Relaxed structures from a DFT study of CHC(O)CHCO adsorbed on Ru(10-11)

They can include metastable forms and reference structures, such as a clean host or a free molecule. Learned potentials proposed many of the starting structures, and made any amorphous part.

A slab (C4H2O2Ru56), relaxed in rev-vdW-DF2 with the first 28 atoms held:
64
Lattice="9.7555 0 0 -4.8777 9.4871 0 0 0 22.5" pbc="T T F"
Ru 3.493 0 6
Ru 8.371 1.355 6
Ru 3.493 2.711 6
Ru -1.385 4.066 6
Ru 3.493 5.421 6
Ru -1.385 6.777 6
Ru 3.493 8.132 6
Ru 0.866 0 6.343
Ru 5.743 1.355 6.343
Ru 0.866 2.711 6.343
Ru 5.744 4.066 6.343
Ru 0.866 5.421 6.343
Ru 5.744 6.777 6.343
Ru 0.866 8.132 6.343
Ru 7.241 0 8.058
Ru 2.363 1.355 8.058
Ru 7.241 2.711 8.058
Ru 2.363 4.066 8.058
Ru -2.515 5.421 8.058
Ru 2.363 6.777 8.058
Ru -2.515 8.132 8.058
Ru 4.614 0 8.401
Ru -0.264 1.355 8.401
Ru 4.614 2.711 8.401
Ru -0.264 4.066 8.401
Ru 4.614 5.421 8.401
Ru -0.264 6.777 8.401
Ru 4.614 8.132 8.401
Ru 6.109 1.359 10.13
Ru 6.1 4.06 10.141
Ru 1.222 8.151 10.124
Ru 1.233 0.007 10.155
Ru 1.227 2.716 10.15
Ru 1.223 5.431 10.152
Ru 6.087 6.784 10.151
Ru 8.348 0 10.47
Ru 3.463 1.37 10.479
Ru -1.383 2.714 10.491
Ru 3.465 4.077 10.475
Ru -1.391 5.409 10.496
Ru 3.464 6.778 10.492
Ru -1.414 8.135 10.472
Ru 5.047 0.032 12.133
Ru 5.013 2.706 12.117
Ru 5.022 5.41 12.128
Ru 0.146 6.808 12.133
Ru 0.153 1.327 12.187
Ru 0.145 4.094 12.189
Ru 5.02 8.122 12.163
Ru 2.375 5.441 12.416
Ru -2.515 6.785 12.411
Ru -2.456 9.465 12.431
Ru 2.394 2.727 12.45
Ru 7.225 4.172 12.486
Ru 2.294 8.106 12.507
Ru 7.249 1.333 12.613
C 8.704 0.401 13.766
C 7.889 2.882 13.887
O 3.83 8.551 13.918
C -0.415 2.644 14.117
O 0.457 3.639 14.223
C -0.07 1.26 14.363
H 7.285 2.98 14.812
H 0.763 0.938 14.993

A slab (C4H2O2Ru56), relaxed in rev-vdW-DF2 with the first 28 atoms held:
64
Lattice="9.7555 0 0 -4.8777 9.4871 0 0 0 22.5" pbc="T T F"
Ru 3.493 0 6
Ru 8.371 1.355 6
Ru 3.493 2.711 6
Ru -1.385 4.066 6
Ru 3.493 5.421 6
Ru -1.385 6.777 6
Ru 3.493 8.132 6
Ru 0.866 0 6.343
Ru 5.743 1.355 6.343
Ru 0.866 2.711 6.343
Ru 5.744 4.066 6.343
Ru 0.866 5.421 6.343
Ru 5.744 6.777 6.343
Ru 0.866 8.132 6.343
Ru 7.241 0 8.058
Ru 2.363 1.355 8.058
Ru 7.241 2.711 8.058
Ru 2.363 4.066 8.058
Ru -2.515 5.421 8.058
Ru 2.363 6.777 8.058
Ru -2.515 8.132 8.058
Ru 4.614 0 8.401
Ru -0.264 1.355 8.401
Ru 4.614 2.711 8.401
Ru -0.264 4.066 8.401
Ru 4.614 5.421 8.401
Ru -0.264 6.777 8.401
Ru 4.614 8.132 8.401
Ru 6.112 1.359 10.129
Ru 1.217 2.725 10.118
Ru 6.101 4.074 10.145
Ru 1.227 5.422 10.116
Ru 1.248 8.122 10.107
Ru 1.227 0.015 10.157
Ru 6.096 6.786 10.162
Ru 3.47 1.383 10.524
Ru 8.335 2.719 10.469
Ru 3.472 4.062 10.489
Ru -1.403 5.445 10.475
Ru 3.481 6.772 10.494
Ru -1.413 8.169 10.502
Ru 3.485 9.486 10.47
Ru 0.125 1.368 12.128
Ru 0.125 4.079 12.131
Ru 0.158 6.792 12.126
Ru 5.028 8.152 12.143
Ru 5.005 0.014 12.165
Ru 5.017 5.441 12.188
Ru 7.286 1.367 12.429
Ru 5.031 2.742 12.371
Ru 7.274 4.085 12.43
Ru -2.51 6.759 12.424
Ru 2.355 8.164 12.4
Ru 2.333 2.734 12.475
Ru 2.303 5.467 12.5
Ru -2.513 9.46 12.551
C 4.741 1.188 13.796
C 3.809 3.621 13.793
O 3.801 4.967 13.925
C 3.343 1.356 14.305
O 2.597 0.318 14.592
H 5.473 1.113 14.623
C 2.987 2.736 14.576
H 2.253 3.043 15.324

A slab (C4H2O2Ru56), relaxed in rev-vdW-DF2 with the first 28 atoms held:
64
Lattice="9.7555 0 0 -4.8777 9.4871 0 0 0 22.5" pbc="T T F"
Ru 3.493 0 6
Ru 8.371 1.355 6
Ru 3.493 2.711 6
Ru -1.385 4.066 6
Ru 3.493 5.421 6
Ru -1.385 6.777 6
Ru 3.493 8.132 6
Ru 0.866 0 6.343
Ru 5.743 1.355 6.343
Ru 0.866 2.711 6.343
Ru 5.744 4.066 6.343
Ru 0.866 5.421 6.343
Ru 5.744 6.777 6.343
Ru 0.866 8.132 6.343
Ru 7.241 0 8.058
Ru 2.363 1.355 8.058
Ru 7.241 2.711 8.058
Ru 2.363 4.066 8.058
Ru -2.515 5.421 8.058
Ru 2.363 6.777 8.058
Ru -2.515 8.132 8.058
Ru 4.614 0 8.401
Ru -0.264 1.355 8.401
Ru 4.614 2.711 8.401
Ru -0.264 4.066 8.401
Ru 4.614 5.421 8.401
Ru -0.264 6.777 8.401
Ru 4.614 8.132 8.401
Ru 6.124 1.377 10.143
Ru 6.114 4.07 10.148
Ru 1.222 5.415 10.118
Ru 1.228 8.12 10.138
Ru 1.229 0.012 10.174
Ru 1.233 2.717 10.15
Ru 6.081 6.778 10.155
Ru 8.348 0.001 10.49
Ru 3.48 1.372 10.467
Ru -1.391 2.726 10.464
Ru 3.463 4.07 10.474
Ru -1.421 5.425 10.479
Ru 3.469 6.79 10.509
Ru -1.423 8.124 10.458
Ru 0.098 1.381 12.135
Ru 0.165 4.035 12.133
Ru 0.14 6.758 12.126
Ru 5.033 8.16 12.142
Ru 0.14 9.45 12.064
Ru 5.03 2.767 12.195
Ru 5.015 5.45 12.164
Ru 7.3 4.096 12.438
Ru -2.514 6.784 12.411
Ru 2.357 8.103 12.421
Ru 7.199 1.305 12.541
Ru 2.279 5.453 12.498
Ru -2.486 9.413 12.499
Ru 2.387 2.72 12.633
C 3.792 3.724 13.758
C 5.709 0.526 13.905
O 3.803 5.056 13.927
O 3.224 1.137 13.965
C 4.586 1.483 14.011
C 4.781 2.876 14.347
H 1.068 9.329 14.734
H 5.597 3.231 14.982

A slab (C4H2O2Ru56), relaxed in rev-vdW-DF2 with the first 28 atoms held:
64
Lattice="9.7555 0 0 -4.8777 9.4871 0 0 0 22.5" pbc="T T F"
Ru 3.493 0 6
Ru 8.371 1.355 6
Ru 3.493 2.711 6
Ru -1.385 4.066 6
Ru 3.493 5.421 6
Ru -1.385 6.777 6
Ru 3.493 8.132 6
Ru 0.866 0 6.343
Ru 5.743 1.355 6.343
Ru 0.866 2.711 6.343
Ru 5.744 4.066 6.343
Ru 0.866 5.421 6.343
Ru 5.744 6.777 6.343
Ru 0.866 8.132 6.343
Ru 7.241 0 8.058
Ru 2.363 1.355 8.058
Ru 7.241 2.711 8.058
Ru 2.363 4.066 8.058
Ru -2.515 5.421 8.058
Ru 2.363 6.777 8.058
Ru -2.515 8.132 8.058
Ru 4.614 0 8.401
Ru -0.264 1.355 8.401
Ru 4.614 2.711 8.401
Ru -0.264 4.066 8.401
Ru 4.614 5.421 8.401
Ru -0.264 6.777 8.401
Ru 4.614 8.132 8.401
Ru 1.223 0.009 10.134
Ru 1.213 2.717 10.083
Ru 1.221 5.423 10.131
Ru 6.118 1.358 10.154
Ru 6.1 4.072 10.159
Ru 6.088 6.782 10.166
Ru 1.221 8.133 10.163
Ru -1.393 2.738 10.442
Ru 3.482 1.359 10.489
Ru 3.462 4.071 10.475
Ru -1.424 5.432 10.482
Ru 3.475 6.781 10.524
Ru -1.417 8.14 10.484
Ru 3.47 9.483 10.482
Ru 0.134 1.38 12.131
Ru 0.145 4.046 12.121
Ru 0.155 6.751 12.134
Ru 5.04 2.733 12.162
Ru 5.005 5.425 12.196
Ru 5.038 8.153 12.153
Ru 0.156 9.461 12.181
Ru 7.296 4.094 12.432
Ru -2.52 6.775 12.425
Ru 2.38 8.109 12.443
Ru 2.301 0.036 12.523
Ru 7.306 1.335 12.493
Ru 2.321 2.726 12.492
Ru 2.317 5.433 12.516
C 3.744 3.441 13.749
C 6.136 0.486 13.939
O 3.781 4.791 13.928
O 3.741 0.358 14.086
C 4.822 1.164 14.092
C 4.768 2.613 14.316
H 1.551 9.225 14.698
H 5.553 3.056 14.94

A slab (C4H2O2Ru56), relaxed in rev-vdW-DF2 with the first 28 atoms held:
64
Lattice="9.7555 0 0 -4.8777 9.4871 0 0 0 22.5" pbc="T T F"
Ru 3.493 0 6
Ru 8.371 1.355 6
Ru 3.493 2.711 6
Ru -1.385 4.066 6
Ru 3.493 5.421 6
Ru -1.385 6.777 6
Ru 3.493 8.132 6
Ru 0.866 0 6.343
Ru 5.743 1.355 6.343
Ru 0.866 2.711 6.343
Ru 5.744 4.066 6.343
Ru 0.866 5.421 6.343
Ru 5.744 6.777 6.343
Ru 0.866 8.132 6.343
Ru 7.241 0 8.058
Ru 2.363 1.355 8.058
Ru 7.241 2.711 8.058
Ru 2.363 4.066 8.058
Ru -2.515 5.421 8.058
Ru 2.363 6.777 8.058
Ru -2.515 8.132 8.058
Ru 4.614 0 8.401
Ru -0.264 1.355 8.401
Ru 4.614 2.711 8.401
Ru -0.264 4.066 8.401
Ru 4.614 5.421 8.401
Ru -0.264 6.777 8.401
Ru 4.614 8.132 8.401
Ru 6.113 1.379 10.126
Ru 6.109 4.062 10.137
Ru 6.098 6.778 10.148
Ru 1.219 8.137 10.144
Ru 1.228 0.016 10.162
Ru 1.238 2.711 10.183
Ru 1.236 5.439 10.172
Ru 3.488 1.329 10.423
Ru 8.368 0.026 10.491
Ru -1.366 2.722 10.49
Ru 3.452 4.079 10.486
Ru -1.38 5.41 10.497
Ru 3.472 6.791 10.48
Ru -1.415 8.138 10.486
Ru 5.01 0.027 12.117
Ru 4.976 2.697 12.111
Ru 5.05 5.418 12.125
Ru 0.127 6.816 12.139
Ru 5.02 8.11 12.134
Ru 0.116 1.326 12.19
Ru 0.125 4.106 12.201
Ru -2.527 6.783 12.42
Ru 2.334 8.16 12.407
Ru -2.491 9.484 12.436
Ru 7.186 1.292 12.484
Ru 2.425 2.716 12.511
Ru 7.209 4.125 12.5
Ru 2.447 5.522 12.498
C 7.779 2.686 13.884
C 1.644 3.899 14.024
C -0.513 2.624 14.107
O 0.101 1.45 14.213
C 0.244 3.837 14.361
O 2.368 4.896 14.452
H 7.13 2.677 14.781
H -0.202 4.638 14.961
